Relaxed point defects in MgHg4Se5 (I-4m2)

Each is one defect in a periodic cell, named by the atoms that it adds and removes. Nearby atoms may have rearranged, and its site needn't be the most stable one. Unless it was free, the lattice is the bulk crystal's, which may come from another functional.

One interstitial Fe atom (FeHg20Mg5Se25, atomic moments summing to 2.2 μB), loosely relaxed in r2SCAN+rVV10:
51
Lattice="8.6445 4.3223 0 4.3223 -8.6445 0 2.1611 2.1611 -15.1893" pbc="T T T"
Mg 6.494 -6.469 -15.17
Mg 10.83 -2.152 -15.135
Mg 6.503 2.153 -15.143
Se 6.427 -4.257 -13.879
Se 10.731 4.265 -13.912
Se 10.843 -4.326 -13.777
Se 10.838 0.014 -13.768
Se 6.56 0.009 -13.742
Hg 8.614 -4.102 -12.37
Hg 4.287 -0.198 -12.444
Hg 13.017 0.031 -12.19
Hg 8.696 4.407 -12.206
Hg 8.757 -0.005 -12.135
Se 3.648 2.168 -11.17
Se 12.868 -2.124 -10.661
Se 8.669 -2.164 -10.605
Se 4.31 -2.125 -10.64
Se 8.685 2.218 -10.604
Hg 5.703 2.007 -9.84
Hg 6.478 -2.116 -9.099
Hg 6.286 -6.396 -8.991
Hg 10.792 -2.34 -8.984
Hg 10.859 2.119 -9
Fe 7.724 2.026 -8.415
Se 11.094 -4.6 -7.607
Se 2.299 0.04 -7.559
Se 6.647 -4.252 -7.524
Se 10.908 -0.086 -7.533
Se 6.646 0.098 -7.538
Hg 8.927 -4.398 -6.077
Hg 4.463 -4.336 -6.015
Hg 4.455 0.063 -5.968
Hg 8.811 0.053 -5.9
Hg 8.887 4.344 -5.868
Se 4.368 -2.152 -4.497
Se 8.72 -2.205 -4.532
Se 4.387 -6.454 -4.41
Se 4.373 2.187 -4.411
Se 8.695 2.181 -4.355
Hg 6.557 -2.195 -3.007
Hg 10.819 -2.156 -2.926
Hg 2.272 -2.136 -2.88
Hg 6.552 -6.459 -2.848
Hg 6.497 2.162 -2.823
Se 6.461 -0.064 -1.385
Se 10.817 0.009 -1.366
Se 6.522 -4.281 -1.335
Se 10.814 -4.289 -1.332
Se 2.186 0.011 -1.31
Mg 8.624 -0.062 -0.054
Mg 4.334 -4.254 -0.02

One interstitial Fe atom (FeHg20Mg5Se25, charge +1, atomic moments summing to 2.9 μB), relaxed in r2SCAN+rVV10:
51
Lattice="8.6445 4.3223 0 4.3223 -8.6445 0 2.1611 2.1611 -15.1893" pbc="T T T"
Mg 2.189 2.165 -15.168
Mg 6.526 2.16 -15.152
Mg 10.851 -2.158 -15.136
Se 6.423 -4.268 -13.87
Se 10.72 4.265 -13.873
Se 10.873 -4.332 -13.759
Se 6.563 0.008 -13.752
Se 10.824 0.009 -13.763
Hg 4.304 -0.199 -12.451
Hg 8.624 -4.148 -12.405
Hg 12.994 0.015 -12.21
Hg 8.7 4.366 -12.154
Hg 8.729 0.008 -12.142
Se 3.705 2.15 -11.13
Se 4.279 -2.142 -10.654
Se 8.645 -2.183 -10.647
Se 12.89 -2.132 -10.643
Se 8.604 2.167 -10.534
Hg 5.715 2.072 -9.733
Hg 6.453 -2.139 -9.158
Hg 10.757 -2.279 -9.071
Hg 6.31 -6.407 -8.987
Hg 10.839 2.095 -9.009
Fe 7.748 2.142 -8.268
Se 11.009 -4.454 -7.555
Se 2.315 0.022 -7.57
Se 6.65 0.068 -7.621
Se 6.628 -4.253 -7.541
Se 10.926 -0.092 -7.538
Hg 8.801 -4.391 -5.988
Hg 4.465 -4.335 -5.998
Hg 8.794 0.035 -5.954
Hg 4.468 0.077 -5.986
Hg 8.873 4.337 -5.908
Se 8.729 -2.18 -4.521
Se 4.385 -2.136 -4.524
Se 4.39 -6.465 -4.436
Se 4.39 2.168 -4.402
Se 8.705 2.167 -4.404
Hg 6.552 -2.196 -2.997
Hg 6.521 -6.471 -2.852
Hg 10.839 -2.152 -2.914
Hg 2.272 -2.139 -2.904
Hg 6.54 2.16 -2.82
Se 6.546 -4.293 -1.35
Se 6.489 -0.063 -1.393
Se 10.835 0.017 -1.375
Se 10.835 -4.293 -1.345
Se 2.204 0 -1.324
Mg 4.357 -4.262 -0.027
Mg 8.647 -0.054 -0.042

One interstitial Fe atom (FeHg20Mg5Se25, charge +3, atomic moments summing to 4.5 μB), relaxed in r2SCAN+rVV10:
51
Lattice="8.6445 4.3223 0 4.3223 -8.6445 0 2.1611 2.1611 -15.1893" pbc="T T T"
Se 10.762 -4.312 -13.871
Se 10.865 4.298 -13.875
Se 6.536 -4.362 -13.83
Se 6.465 0.017 -13.827
Se 10.81 -0.009 -13.799
Hg 8.656 4.314 -12.538
Hg 8.618 -0.203 -12.409
Hg 13.018 0.156 -12.43
Hg 8.672 -4.288 -12.268
Hg 4.323 -0.085 -12.286
Se 4.324 2.135 -10.809
Se 4.349 -2.206 -10.702
Se 8.602 -2.159 -10.689
Se 12.989 -2.328 -10.632
Se 8.604 2.306 -10.636
Hg 6.656 -6.442 -9.156
Hg 10.703 -2.026 -9.173
Hg 10.881 1.991 -9.194
Fe 8.644 4.31 -9.16
Hg 6.462 -2.147 -9.128
Hg 6.295 2.113 -9.137
Se 10.994 -4.303 -7.671
Se 1.986 -0.04 -7.693
Se 6.565 -4.32 -7.647
Se 6.43 -0.003 -7.62
Se 10.82 -0.011 -7.544
Hg 4.421 -4.346 -6.12
Hg 8.597 -0.036 -6.104
Hg 8.46 -4.264 -5.838
Hg 4.531 -0.105 -5.819
Hg 8.679 4.297 -5.685
Se 4.345 -6.406 -4.478
Se 4.254 -2.271 -4.487
Se 8.672 -2.105 -4.472
Se 8.628 2.043 -4.471
Se 4.317 2.144 -4.534
Hg 6.443 -2.181 -2.966
Hg 6.504 -6.484 -2.909
Hg 2.103 -2.199 -2.868
Hg 10.841 -2.163 -2.909
Hg 6.451 2.149 -2.918
Se 6.498 -4.315 -1.4
Se 10.82 -4.333 -1.409
Se 2.182 -0.008 -1.414
Se 6.487 -0.031 -1.418
Se 10.83 -0.031 -1.352
Mg 8.663 -4.309 -0.056
Mg 4.339 0 -0.052
Mg 8.639 -0.03 -0.054
Mg 8.665 4.305 -0.061
Mg 4.355 -4.331 -0.011
